Relaxed crystal structures

CeOs4P3 (P4/mmm), relaxed in r2SCAN:
{"group": "P4/mmm", "cell": {"a": 4.05, "c": 7.6}, "sites": [["Ce", "1a", 0, 0, 0], ["P", "1b", 0, 0, 0.5], ["P", "2h", 0.5, 0.5, 0.1726], ["Os", "4i", 0, 0.5, 0.3154]]}
